Relaxed structures from a DFT study of the reaction Al(CH3)3* → Al(CH3)2* + CH3* on Al/Sc-terminated Al3Sc(111) precovered with 16.4 Al per nm²

They can include metastable forms and reference structures, such as a clean host or a free molecule. Learned potentials proposed many of the starting structures, and made any amorphous part.

A slab (Al67Sc16), relaxed in rev-vdW-DF2 with the first 32 atoms held:
83
Lattice="11.5808 0 0 -5.7904 10.0292 0 0 0 27.5" pbc="T T F"
Sc 0 0 6
Al 2.895 0 6
Sc 5.79 0 6
Al 8.686 0 6
Al -1.448 2.507 6
Al 1.448 2.507 6
Al 4.343 2.507 6
Al 7.238 2.507 6
Sc -2.895 5.015 6
Al 0 5.015 6
Sc 2.895 5.015 6
Al 5.79 5.015 6
Al -4.343 7.522 6
Al -1.448 7.522 6
Al 1.448 7.522 6
Al 4.343 7.522 6
Al 1.448 0.836 8.364
Al 4.343 0.836 8.364
Al 7.238 0.836 8.364
Al 10.133 0.836 8.364
Sc 0 3.343 8.364
Al 2.895 3.343 8.364
Sc 5.79 3.343 8.364
Al 8.686 3.343 8.364
Al -1.448 5.85 8.364
Al 1.448 5.85 8.364
Al 4.343 5.85 8.364
Al 7.238 5.85 8.364
Sc -2.895 8.358 8.364
Al 0 8.358 8.364
Sc 2.895 8.358 8.364
Al 5.79 8.358 8.364
Al 0.004 1.698 10.711
Al 5.791 1.694 10.727
Sc 8.682 1.664 10.74
Al 1.428 4.176 10.735
Al 4.337 4.18 10.721
Al 2.881 6.687 10.717
Sc 5.776 6.688 10.745
Al -4.343 9.202 10.709
Al -1.463 9.194 10.72
Al 1.449 9.189 10.703
Al 4.322 9.188 10.731
Sc 2.911 1.686 10.796
Al -1.484 4.205 10.778
Al 7.25 4.191 10.776
Al -2.908 6.687 10.812
Sc -0.017 6.701 10.77
Sc -0.005 0.046 12.995
Sc 2.869 4.995 13.044
Sc 0.014 10.002 13.009
Al -1.447 2.543 13.108
Al 7.197 2.519 13.123
Al 5.735 4.93 13.086
Al -0.001 5.021 13.113
Al 1.483 7.507 13.105
Al 7.177 7.552 13.115
Al -2.872 9.985 13.11
Al 8.676 0.007 13.18
Al 1.432 2.493 13.171
Al 4.354 7.546 13.168
Al -1.435 7.534 13.322
Sc 8.645 5.045 13.368
Al 4.345 2.468 13.452
Al 1.919 0.493 15.542
Al 6.534 1.262 15.488
Al -0.465 1.6 15.497
Al 8.627 2.822 15.494
Al 4.184 4.471 15.548
Al 1.471 5.823 15.5
Al 6.344 5.972 15.49
Al 1.131 8.574 15.533
Al 5.716 8.697 15.53
Al -1.395 9.559 15.51
Al -0.743 4.271 15.638
Al -3.335 7.719 15.616
Al 1.79 3.174 15.778
Al 3.681 7.15 15.802
Al 9.083 0.001 15.976
Al -0.919 6.915 16.171
Al 4.126 2.021 16.591
Al -2.998 5.217 16.783
Al 6.399 3.582 16.945
